Relaxed structures: I4/mcm Mo5Si3(110) on Fm-3m BaS(100)

3 cells of Mo5Si3(110) on 5 of BaS(100), with [1-1-3] along [01-3]; the film is strained by +4.9% and −2.7% in the plane and −0.9% along its normal. The learned potential PET-MAD placed the film on the substrate, for up to three pairs of terminations. DFT then relaxed up to 6 Å on each side of the interface, with the rest of the substrate held and the rest of the film rigid, and the same atoms of each slab alone.

The interface (30 Ba, 60 Mo, 30 S and 36 Si atoms), relaxed in r2SCAN+rVV10:
156
Lattice="4.517 9.034 0 -9.034 4.517 0 0 0 44.8" pbc="T T F"
Ba -2.255 2.259 6.954
S -9.032 4.519 6.96
S -4.515 4.519 6.96
S 0.002 4.519 6.96
Ba -6.772 6.776 6.954
Ba -2.255 6.776 6.954
Ba 2.262 6.776 6.954
S -4.515 9.036 6.96
S 0.002 9.036 6.96
Ba -2.255 11.293 6.954
S -2.257 2.264 10.085
Ba -9.03 4.521 10.094
Ba -4.513 4.521 10.094
Ba 0.004 4.521 10.094
S -6.774 6.781 10.085
S -2.257 6.781 10.085
S 2.26 6.781 10.085
Ba -4.513 9.038 10.094
Ba 0.004 9.038 10.094
S -2.257 11.298 10.085
S 0 0 13.302
Ba -2.259 2.259 13.302
S -4.517 4.517 13.302
S 0 4.517 13.302
Ba -6.775 6.776 13.302
Ba -2.259 6.776 13.302
Ba 2.259 6.776 13.302
S -4.517 9.034 13.302
S 0 9.034 13.302
Ba -2.258 11.293 13.302
Ba 0 0 16.496
S -2.259 2.259 16.496
Ba -4.517 4.517 16.496
Ba 0 4.517 16.496
S -6.775 6.776 16.496
S -2.259 6.776 16.496
S 2.259 6.776 16.496
Ba -4.517 9.034 16.496
Ba 0 9.034 16.496
S -2.258 11.293 16.496
Ba -6.766 6.777 19.524
S -9.004 4.552 19.6
S -4.528 9.002 19.604
Ba -2.293 2.283 19.711
S 0.063 4.474 19.744
S -4.56 4.564 19.749
Ba -2.204 6.755 19.714
Ba 2.262 6.791 19.748
S 0.011 9.036 19.715
Ba -2.241 11.281 19.746
Ba -0.05 0.091 22.688
Ba -4.418 8.951 22.694
S -2.386 2.199 22.78
S -2.078 6.845 22.783
Ba -4.529 4.376 23.025
Ba 0.061 4.664 23.014
S 2.471 6.672 22.959
S -2.413 11.409 22.951
Ba 0.024 9.042 23.054
S -6.727 6.786 24.418
Mo -2.442 1.968 25.373
Mo -1.975 7.092 25.386
Mo -5.721 10.95 25.443
Mo -3.225 11.656 25.44
Si -2.213 4.529 25.536
Si 3.829 9.004 25.599
Si -3.732 9.089 25.599
Mo -0.101 2.633 25.656
Mo -4.319 6.427 25.656
Mo -7.328 5.247 26.389
Mo -6.127 8.328 26.391
Mo -4.554 3.738 26.528
Mo 0.131 5.32 26.528
Mo 1.447 8.277 26.49
Mo -1.35 9.814 26.491
Si -0.749 7.535 27.641
Si 0.849 10.557 27.636
Si 2.315 6.016 27.731
Si -2.219 12.076 27.728
Si 0.88 3.03 27.845
Si -5.3 6.03 27.844
Mo -1.014 1.158 27.861
Mo -1.828 3.415 27.858
Mo -2.592 5.644 27.859
Mo -3.404 7.902 27.861
Mo -4.069 10.182 27.866
Mo -4.868 12.428 27.866
Mo 1.407 8.26 29.031
Mo -1.307 9.834 29.032
Mo -4.586 3.724 29.067
Mo -7.346 5.292 29.112
Mo 0.167 5.334 29.07
Mo -6.106 8.284 29.112
Mo -2.852 1.79 30.132
Si -2.208 4.529 30.111
Mo -1.568 7.268 30.132
Si -3.716 9.048 30.112
Si 3.817 9.046 30.112
Mo -0.094 2.72 30.179
Mo -4.324 6.338 30.178
Mo -5.855 10.864 30.153
Mo -3.079 11.747 30.152
Si -5.974 4.529 31.16
Si 1.554 4.529 31.16
Si -6.726 6.79 31.154
Si 0.802 6.79 31.154
Si 0.049 9.046 31.16
Si -0.704 11.307 31.154
Mo -3.561 4.077 32.149
Mo -5.067 8.594 32.149
Mo 2.461 8.594 32.149
Si -1.455 2.272 32.25
Mo -8.387 4.98 32.152
Mo -0.858 4.98 32.152
Si -2.96 6.789 32.25
Mo -2.364 9.497 32.152
Si -4.466 11.306 32.25
Mo 0.929 3.064 33.195
Mo -5.346 5.994 33.193
Mo 2.182 5.994 33.193
Mo -0.577 7.581 33.195
Mo 0.676 10.511 33.193
Mo -2.083 12.098 33.195
Mo -1.082 1.144 34.51
Mo -1.832 3.396 34.511
Si -4.486 3.766 34.525
Si -7.46 5.29 34.526
Si 0.068 5.29 34.526
Mo -2.588 5.661 34.51
Mo -3.338 7.913 34.511
Si -5.992 8.283 34.525
Si 1.537 8.283 34.525
Si -1.437 9.807 34.526
Mo -4.094 10.178 34.51
Mo -4.843 12.43 34.511
Mo 0.876 3.047 35.889
Mo -5.291 6.012 35.889
Mo 2.238 6.012 35.889
Mo -0.629 7.564 35.889
Mo 0.732 10.529 35.889
Mo -2.135 12.081 35.889
Si -1.452 2.27 36.881
Mo -3.521 4.089 36.853
Mo -8.415 4.968 36.859
Mo -0.886 4.968 36.859
Si -2.958 6.787 36.881
Mo -5.027 8.606 36.853
Mo 2.501 8.606 36.853
Mo -2.392 9.485 36.859
Si -4.463 11.304 36.881
Si -5.967 4.532 37.876
Si 1.561 4.532 37.876
Si -6.726 6.787 37.875
Si 0.802 6.787 37.875
Si 0.055 9.049 37.876
Si -0.703 11.304 37.875

The strained slab of I4/mcm Mo5Si3(110) alone (60 Mo and 36 Si atoms), relaxed in r2SCAN+rVV10:
96
Lattice="4.517 9.034 0 -9.034 4.517 0 0 0 25.6" pbc="T T F"
Si -2.198 4.532 6.499
Si -3.704 9.048 6.499
Si 3.825 9.049 6.5
Mo -2.618 1.882 6.751
Mo -0.273 2.664 6.752
Mo -4.126 6.398 6.75
Mo -1.78 7.181 6.752
Mo -5.63 10.916 6.751
Mo -3.286 11.698 6.752
Mo -4.514 3.76 7.684
Mo -7.41 5.304 7.684
Mo 0.118 5.304 7.684
Mo -6.02 8.277 7.684
Mo 1.509 8.278 7.684
Mo -1.388 9.82 7.684
Si 0.851 3.039 8.918
Si -5.247 6.025 8.918
Si 2.281 6.025 8.918
Si -0.654 7.556 8.918
Si 0.775 10.542 8.918
Si -2.16 12.073 8.918
Mo -1.064 1.132 8.978
Mo -1.826 3.414 8.978
Mo -2.57 5.649 8.978
Mo -3.332 7.931 8.978
Mo -4.076 10.166 8.978
Mo -4.837 12.448 8.978
Mo -7.337 5.328 10.25
Mo 0.191 5.328 10.25
Mo -1.315 9.845 10.25
Mo -4.588 3.736 10.25
Mo -6.094 8.253 10.25
Mo 1.435 8.253 10.25
Mo -2.821 1.814 11.298
Mo -0.071 2.731 11.297
Si -2.198 4.532 11.256
Mo -4.327 6.331 11.299
Mo -1.577 7.248 11.297
Si -3.704 9.049 11.256
Si 3.824 9.049 11.256
Mo -5.833 10.848 11.299
Mo -3.082 11.765 11.297
Si -5.964 4.531 12.319
Si 1.564 4.531 12.319
Si -6.716 6.791 12.314
Si 0.812 6.791 12.314
Si 0.058 9.048 12.319
Si -0.694 11.308 12.314
Mo -3.551 4.079 13.309
Mo -8.377 4.982 13.312
Mo -0.848 4.982 13.312
Mo -5.057 8.595 13.309
Mo 2.471 8.596 13.309
Mo -2.354 9.499 13.312
Si -1.445 2.273 13.409
Si -2.951 6.79 13.409
Si -4.456 11.307 13.409
Mo 0.938 3.066 14.354
Mo -5.336 5.995 14.353
Mo 2.192 5.995 14.353
Mo -0.567 7.583 14.354
Mo 0.686 10.512 14.353
Mo -2.073 12.1 14.354
Mo -1.072 1.146 15.67
Mo -1.822 3.398 15.671
Si -4.476 3.768 15.684
Si -7.45 5.292 15.686
Si 0.078 5.292 15.686
Mo -2.578 5.663 15.67
Mo -3.328 7.915 15.671
Si -5.982 8.285 15.684
Si 1.547 8.285 15.684
Si -1.428 9.809 15.686
Mo -4.084 10.18 15.67
Mo -4.834 12.432 15.671
Mo 0.886 3.049 17.049
Mo -5.281 6.014 17.049
Mo 2.248 6.014 17.049
Mo -0.619 7.566 17.049
Mo 0.742 10.531 17.049
Mo -2.125 12.083 17.049
Si -1.442 2.271 18.04
Mo -3.511 4.091 18.013
Mo -8.405 4.969 18.019
Mo -0.876 4.969 18.019
Si -2.948 6.788 18.04
Mo -5.017 8.608 18.013
Mo 2.511 8.608 18.013
Mo -2.382 9.486 18.019
Si -4.454 11.305 18.04
Si -5.957 4.534 19.035
Si 1.571 4.534 19.035
Si -6.716 6.789 19.035
Si 0.812 6.789 19.035
Si 0.065 9.051 19.035
Si -0.694 11.306 19.035

The interface (30 Ba, 60 Mo, 30 S and 36 Si atoms), relaxed in r2SCAN+rVV10:
156
Lattice="4.517 9.034 0 -9.034 4.517 0 0 0 44.8" pbc="T T F"
Ba -2.255 2.259 6.869
S -9.032 4.519 6.875
S -4.515 4.519 6.875
S 0.002 4.519 6.875
Ba -6.772 6.776 6.869
Ba -2.255 6.776 6.869
Ba 2.262 6.776 6.869
S -4.515 9.036 6.875
S 0.002 9.036 6.875
Ba -2.255 11.293 6.869
S -2.257 2.264 10.001
Ba -9.03 4.521 10.009
Ba -4.513 4.521 10.009
Ba 0.004 4.521 10.009
S -6.774 6.781 10.001
S -2.257 6.781 10.001
S 2.26 6.781 10.001
Ba -4.513 9.038 10.009
Ba 0.004 9.038 10.009
S -2.257 11.298 10.001
S 0 0 13.218
Ba -2.259 2.259 13.218
S -4.517 4.517 13.218
S 0 4.517 13.218
Ba -6.775 6.776 13.218
Ba -2.259 6.776 13.218
Ba 2.259 6.776 13.218
S -4.517 9.034 13.218
S 0 9.034 13.218
Ba -2.258 11.293 13.218
Ba 0 0 16.412
S -2.259 2.259 16.412
Ba -4.517 4.517 16.412
Ba 0 4.517 16.412
S -6.775 6.776 16.412
S -2.259 6.776 16.412
S 2.259 6.776 16.412
Ba -4.517 9.034 16.412
Ba 0 9.034 16.412
S -2.258 11.293 16.412
Ba -2.247 2.264 19.534
Ba -2.283 6.767 19.543
S -0.007 9.032 19.542
S -9.009 4.527 19.605
S -4.546 4.511 19.612
S 0.017 4.52 19.609
Ba -6.782 6.772 19.622
Ba 2.258 6.793 19.635
S -4.555 9.019 19.605
Ba -2.271 11.274 19.635
S -2.143 2.259 22.591
S -2.395 6.768 22.617
Ba -0.009 9.04 22.69
Ba 0.011 4.579 22.841
S 2.165 6.885 22.816
Ba -4.59 9.092 22.834
S -2.203 11.177 22.811
Ba -4.477 13.483 22.84
Ba -4.549 4.439 22.855
S -6.802 6.77 23.335
Si -1.58 2.215 24.769
Si -3.03 6.822 24.779
Si -4.561 11.286 25.058
Mo 0.922 1.899 25.64
Mo -5.524 7.134 25.635
Mo 1.972 7.159 25.569
Mo -2.053 10.912 25.559
Si -6.054 4.464 25.749
Si 1.447 4.571 25.749
Si -0.045 9.03 25.75
Mo -4.023 2.635 25.856
Mo -0.587 6.395 25.853
Mo -0.925 3.783 26.641
Mo -3.682 5.25 26.647
Mo -2.38 8.344 26.631
Mo 2.291 9.725 26.625
Mo -5.233 9.651 26.68
Mo -3.893 12.929 26.677
Si -0.101 1.546 27.991
Si -2.991 3.028 28.047
Mo 1.079 5.635 28.049
Mo -6.427 5.651 28.027
Si -1.614 6.003 28.047
Si -4.508 7.486 27.992
Si 2.942 7.512 27.957
Mo -7.217 7.899 28.026
Mo 0.293 7.897 28.048
Mo -0.384 10.169 28.049
Si -3.033 10.558 27.954
Mo -5.689 3.399 28.051
Mo -0.912 3.724 29.344
Mo -3.697 5.308 29.344
Mo -2.425 8.254 29.332
Mo -5.161 9.825 29.303
Mo 2.332 9.812 29.332
Mo -3.965 12.759 29.303
Si -6.081 4.521 30.306
Si 1.472 4.51 30.305
Si -0.046 9.033 30.31
Mo 0.859 1.805 30.387
Mo -3.964 2.709 30.387
Mo -0.646 6.322 30.387
Mo -5.469 7.226 30.387
Mo 2.059 7.226 30.387
Mo -2.152 10.839 30.387
Si -1.549 2.258 31.383
Si -2.304 4.518 31.378
Si -3.055 6.775 31.383
Si -3.81 9.035 31.378
Si 3.719 9.035 31.378
Si -4.561 11.292 31.383
Mo -7.418 4.067 32.375
Mo 0.11 4.067 32.375
Mo -4.714 4.966 32.372
Mo -1.396 8.584 32.375
Mo -6.22 9.483 32.372
Mo 1.309 9.483 32.372
Si -6.822 6.775 32.473
Si 0.707 6.775 32.473
Si -0.799 11.292 32.473
Mo -0.174 1.463 33.425
Mo -2.929 3.053 33.422
Mo -1.679 5.98 33.425
Mo -4.435 7.57 33.422
Mo 3.093 7.57 33.422
Mo -3.185 10.497 33.425
Mo -5.681 3.383 34.734
Si -0.828 3.784 34.742
Si -3.778 5.248 34.743
Mo -6.451 5.65 34.734
Mo 1.077 5.65 34.734
Mo -7.187 7.9 34.734
Mo 0.341 7.9 34.734
Si -2.333 8.301 34.742
Si -5.284 9.765 34.743
Si 2.244 9.765 34.743
Mo -0.428 10.167 34.734
Si -3.839 12.818 34.742
Mo -0.155 1.556 36.098
Mo -2.951 2.964 36.099
Mo -1.661 6.072 36.098
Mo -4.457 7.481 36.099
Mo 3.071 7.481 36.099
Mo -3.166 10.589 36.098
Mo -7.428 4.102 37.032
Mo 0.1 4.102 37.032
Mo -4.72 4.919 37.028
Mo -1.405 8.619 37.032
Mo -6.226 9.436 37.028
Mo 1.303 9.436 37.028
Si -6.823 6.772 37.084
Si 0.706 6.772 37.084
Si -0.8 11.289 37.084
Si -2.302 4.517 37.958
Si -3.808 9.034 37.958
Si 3.72 9.034 37.958

The strained slab of I4/mcm Mo5Si3(110) alone (60 Mo and 36 Si atoms), relaxed in r2SCAN+rVV10:
96
Lattice="4.517 9.034 0 -9.034 4.517 0 0 0 26.88" pbc="T T F"
Si -1.564 2.256 6.86
Si -3.07 6.773 6.86
Si -4.575 11.29 6.86
Si -6.08 4.514 7.667
Si 1.448 4.514 7.667
Si -0.058 9.031 7.667
Mo 0.81 1.845 7.823
Mo -3.937 2.666 7.823
Mo -0.696 6.362 7.823
Mo -5.442 7.183 7.823
Mo 2.086 7.183 7.823
Mo -2.202 10.879 7.823
Mo -0.968 3.831 8.724
Mo -3.665 5.198 8.725
Mo -2.474 8.348 8.724
Mo -5.17 9.715 8.725
Mo 2.358 9.715 8.725
Mo -3.979 12.865 8.724
Si -0.077 1.529 10.09
Si -3.05 2.982 10.09
Mo -5.736 3.393 10.062
Mo -6.426 5.635 10.062
Mo 1.102 5.635 10.062
Si -1.583 6.046 10.09
Si -4.556 7.499 10.09
Si 2.972 7.499 10.09
Mo -7.242 7.91 10.062
Mo 0.286 7.91 10.062
Mo -0.403 10.152 10.062
Si -3.088 10.563 10.09
Mo -0.936 3.735 11.373
Mo -3.697 5.294 11.373
Mo -2.442 8.252 11.373
Mo -5.203 9.811 11.373
Mo 2.325 9.811 11.373
Mo -3.948 12.769 11.373
Mo 0.847 1.804 12.441
Mo -3.976 2.707 12.441
Si -6.081 4.514 12.351
Si 1.447 4.514 12.351
Mo -0.659 6.321 12.441
Mo -5.482 7.224 12.441
Mo 2.047 7.224 12.441
Si -0.058 9.031 12.351
Mo -2.164 10.838 12.441
Si -1.562 2.257 13.437
Si -2.316 4.516 13.431
Si -3.067 6.774 13.437
Si -3.822 9.033 13.431
Si 3.706 9.033 13.431
Si -4.573 11.291 13.437
Mo -7.431 4.065 14.429
Mo 0.097 4.065 14.429
Mo -4.726 4.964 14.426
Mo -1.408 8.582 14.429
Mo -6.232 9.481 14.426
Mo 1.296 9.481 14.426
Si -6.834 6.773 14.527
Si 0.694 6.773 14.527
Si -0.811 11.29 14.527
Mo -0.186 1.461 15.478
Mo -2.942 3.051 15.475
Mo -1.692 5.978 15.478
Mo -4.447 7.568 15.475
Mo 3.081 7.568 15.475
Mo -3.197 10.495 15.478
Mo -5.694 3.382 16.788
Si -0.84 3.782 16.796
Si -3.791 5.247 16.797
Mo -6.463 5.648 16.788
Mo 1.065 5.648 16.788
Mo -7.199 7.899 16.788
Mo 0.329 7.899 16.788
Si -2.346 8.299 16.796
Si -5.296 9.764 16.797
Si 2.232 9.764 16.797
Mo -0.441 10.165 16.788
Si -3.851 12.816 16.796
Mo -0.167 1.554 18.152
Mo -2.964 2.962 18.152
Mo -1.673 6.071 18.152
Mo -4.469 7.479 18.152
Mo 3.059 7.479 18.152
Mo -3.179 10.588 18.152
Mo -7.44 4.101 19.086
Mo 0.088 4.101 19.086
Mo -4.732 4.918 19.082
Si -6.835 6.77 19.138
Si 0.693 6.77 19.138
Mo -1.418 8.617 19.086
Mo -6.238 9.435 19.082
Mo 1.29 9.435 19.082
Si -0.812 11.287 19.138
Si -2.315 4.516 20.012
Si -3.82 9.033 20.012
Si 3.708 9.033 20.012

The interface (30 Ba, 60 Mo, 30 S and 36 Si atoms), relaxed in r2SCAN+rVV10:
156
Lattice="4.517 9.034 0 -9.034 4.517 0 0 0 44.8" pbc="T T F"
Ba -2.255 2.259 6.904
S -9.032 4.519 6.91
S -4.515 4.519 6.91
S 0.002 4.519 6.91
Ba -6.772 6.776 6.904
Ba -2.255 6.776 6.904
Ba 2.262 6.776 6.904
S -4.515 9.036 6.91
S 0.002 9.036 6.91
Ba -2.255 11.293 6.904
S -2.257 2.264 10.035
Ba -9.03 4.521 10.044
Ba -4.513 4.521 10.044
Ba 0.004 4.521 10.044
S -6.774 6.781 10.035
S -2.257 6.781 10.035
S 2.26 6.781 10.035
Ba -4.513 9.038 10.044
Ba 0.004 9.038 10.044
S -2.257 11.298 10.035
S 0 0 13.252
Ba -2.259 2.259 13.252
S -4.517 4.517 13.252
S 0 4.517 13.252
Ba -6.775 6.776 13.252
Ba -2.259 6.776 13.252
Ba 2.259 6.776 13.252
S -4.517 9.034 13.252
S 0 9.034 13.252
Ba -2.258 11.293 13.252
Ba 0 0 16.446
S -2.259 2.259 16.446
Ba -4.517 4.517 16.446
Ba 0 4.517 16.446
S -6.775 6.776 16.446
S -2.259 6.776 16.446
S 2.259 6.776 16.446
Ba -4.517 9.034 16.446
Ba 0 9.034 16.446
S -2.258 11.293 16.446
Ba -2.318 2.268 19.588
S -0.016 4.523 19.558
Ba -6.724 6.761 19.588
Ba 2.254 6.773 19.625
S -4.509 13.539 19.554
S -4.521 4.514 19.7
Ba -2.262 6.775 19.685
S -4.474 9.039 19.734
S -0.052 9.023 19.734
Ba -2.262 11.288 19.685
Ba -0.178 0.117 22.621
S -2.357 2.325 22.621
Ba 0.165 4.39 22.627
S -6.694 6.694 22.622
S 2.251 6.771 22.736
Ba -4.524 4.511 23.063
S -2.07 6.667 23.069
Ba -4.682 9.005 23.073
Ba 0.146 9.051 23.078
S -2.467 11.388 23.073
Si -1.656 6.697 25.305
Si -2.9 11.349 25.305
Si -0.022 2.246 25.542
Si -2.28 9.023 25.538
Si -8.305 4.528 25.631
Si -0.775 4.481 25.63
Si -4.54 4.505 26.447
Si -6.043 9.041 26.414
Si 1.481 9 26.416
Mo -2.546 2.631 26.48
Mo 0.947 6.334 26.469
Mo -6.532 6.378 26.479
Mo -4.002 7.201 26.53
Mo 3.524 7.191 26.465
Mo -0.557 10.842 26.531
Mo -0.841 8.203 27.409
Mo -3.721 9.84 27.408
Mo -0.734 0.774 27.498
Mo -6.836 3.719 27.457
Mo 0.688 3.717 27.498
Mo -2.242 5.289 27.456
Si -1.535 3.02 28.794
Mo -4.16 3.389 28.815
Mo -4.919 5.619 28.815
Mo 2.601 5.618 28.804
Si -7.544 5.988 28.794
Si -0.035 6.011 28.791
Si -3.013 7.553 28.802
Mo -5.657 7.916 28.799
Mo 1.869 7.907 28.805
Mo 1.095 10.127 28.799
Si -1.55 10.489 28.802
Si -4.529 12.031 28.79
Mo -0.63 0.791 30.129
Mo -6.939 3.698 30.116
Mo 0.583 3.7 30.129
Mo -2.142 5.31 30.117
Mo -0.913 8.209 30.117
Mo -3.651 9.834 30.116
Si -4.541 4.504 31.082
Si -6.047 9.021 31.082
Si 1.482 9.021 31.082
Mo -2.433 2.695 31.18
Mo -6.646 6.312 31.18
Mo 0.883 6.312 31.18
Mo -3.939 7.212 31.18
Mo 3.589 7.212 31.18
Mo -0.623 10.829 31.18
Si -0.025 2.247 32.17
Si -8.307 4.503 32.176
Si -0.778 4.503 32.176
Si -1.53 6.764 32.17
Si -2.284 9.02 32.176
Si -3.036 11.28 32.17
Si -3.787 2.248 33.227
Mo -5.9 4.051 33.168
Mo 1.628 4.051 33.168
Mo -3.179 4.957 33.169
Si -5.293 6.765 33.227
Si 2.236 6.765 33.227
Mo 0.123 8.568 33.168
Mo -4.685 9.474 33.169
Mo 2.843 9.474 33.169
Mo -1.412 3.035 34.222
Mo -7.666 5.973 34.219
Mo -0.138 5.973 34.219
Mo -2.917 7.553 34.222
Mo -1.644 10.49 34.219
Mo -4.423 12.069 34.222
Mo -4.161 3.371 35.51
Mo -4.919 5.639 35.508
Mo 2.609 5.639 35.508
Mo -5.667 7.888 35.51
Mo 1.862 7.888 35.51
Mo 1.104 10.156 35.508
Si -0.728 0.758 35.55
Si -6.845 3.736 35.552
Si 0.683 3.736 35.552
Si -2.234 5.275 35.55
Si -0.823 8.253 35.552
Si -3.74 9.792 35.55
Mo -1.512 3 36.833
Mo -7.56 6.008 36.834
Mo -0.032 6.008 36.834
Mo -3.018 7.517 36.833
Mo -1.538 10.525 36.834
Mo -4.523 12.034 36.833
Mo -5.713 4.109 37.713
Mo 1.815 4.109 37.713
Mo -3.36 4.895 37.711
Mo 0.31 8.626 37.713
Mo -4.865 9.412 37.711
Mo 2.663 9.412 37.711
Si -3.782 2.244 37.927
Si -5.287 6.761 37.927
Si 2.241 6.761 37.927

The strained slab of I4/mcm Mo5Si3(110) alone (60 Mo and 36 Si atoms), relaxed in r2SCAN+rVV10:
96
Lattice="4.517 9.034 0 -9.034 4.517 0 0 0 25.6" pbc="T T F"
Si -0.031 2.239 6.594
Si -8.313 4.497 6.595
Si -0.784 4.497 6.595
Si -1.537 6.755 6.594
Si -2.29 9.014 6.595
Si -3.042 11.273 6.594
Si -4.548 4.497 7.508
Si -6.054 9.014 7.508
Si 1.474 9.014 7.508
Mo -2.492 2.673 7.612
Mo -6.603 6.322 7.613
Mo 0.925 6.322 7.613
Mo -3.998 7.19 7.613
Mo 3.531 7.19 7.613
Mo -0.58 10.838 7.613
Mo -0.716 0.755 8.563
Mo -6.875 3.722 8.563
Mo 0.653 3.722 8.563
Mo -2.222 5.272 8.563
Mo -0.852 8.239 8.563
Mo -3.728 9.789 8.563
Si -1.527 2.995 9.911
Mo -4.178 3.383 9.913
Mo -4.92 5.611 9.913
Mo 2.608 5.611 9.913
Si -7.572 5.999 9.911
Si -0.043 5.999 9.911
Si -3.032 7.512 9.911
Mo -5.684 7.9 9.913
Mo 1.844 7.9 9.913
Mo 1.103 10.128 9.913
Si -1.549 10.516 9.911
Si -4.538 12.029 9.911
Mo -0.639 0.78 11.229
Mo -6.953 3.697 11.229
Mo 0.575 3.697 11.229
Mo -2.145 5.297 11.229
Mo -0.931 8.213 11.229
Mo -3.651 9.814 11.229
Si -4.55 4.497 12.191
Si -6.056 9.014 12.191
Si 1.472 9.014 12.191
Mo -2.442 2.688 12.29
Mo -6.654 6.305 12.29
Mo 0.874 6.305 12.29
Mo -3.948 7.205 12.29
Mo 3.58 7.205 12.29
Mo -0.632 10.822 12.29
Si -0.034 2.24 13.28
Si -8.316 4.496 13.286
Si -0.787 4.496 13.286
Si -1.539 6.757 13.28
Si -2.293 9.013 13.286
Si -3.045 11.274 13.28
Si -3.796 2.241 14.337
Mo -5.909 4.044 14.278
Mo 1.619 4.044 14.278
Mo -3.188 4.95 14.279
Si -5.302 6.758 14.337
Si 2.227 6.758 14.337
Mo 0.113 8.561 14.278
Mo -4.694 9.467 14.279
Mo 2.834 9.467 14.279
Mo -1.421 3.029 15.332
Mo -7.675 5.966 15.329
Mo -0.147 5.966 15.329
Mo -2.926 7.546 15.332
Mo -1.653 10.483 15.329
Mo -4.432 12.063 15.332
Mo -4.17 3.364 16.62
Mo -4.928 5.632 16.618
Mo 2.6 5.632 16.618
Mo -5.676 7.881 16.62
Mo 1.853 7.881 16.62
Mo 1.095 10.149 16.618
Si -0.737 0.751 16.66
Si -6.854 3.729 16.662
Si 0.674 3.729 16.662
Si -2.243 5.268 16.66
Si -0.832 8.246 16.662
Si -3.749 9.785 16.66
Mo -1.521 2.994 17.943
Mo -7.569 6.001 17.944
Mo -0.041 6.001 17.944
Mo -3.027 7.511 17.943
Mo -1.547 10.518 17.944
Mo -4.532 12.028 17.943
Mo -5.722 4.102 18.823
Mo 1.806 4.102 18.823
Mo -3.369 4.888 18.821
Mo 0.301 8.619 18.823
Mo -4.874 9.405 18.821
Mo 2.654 9.405 18.821
Si -3.791 2.237 19.037
Si -5.296 6.754 19.037
Si 2.232 6.754 19.037
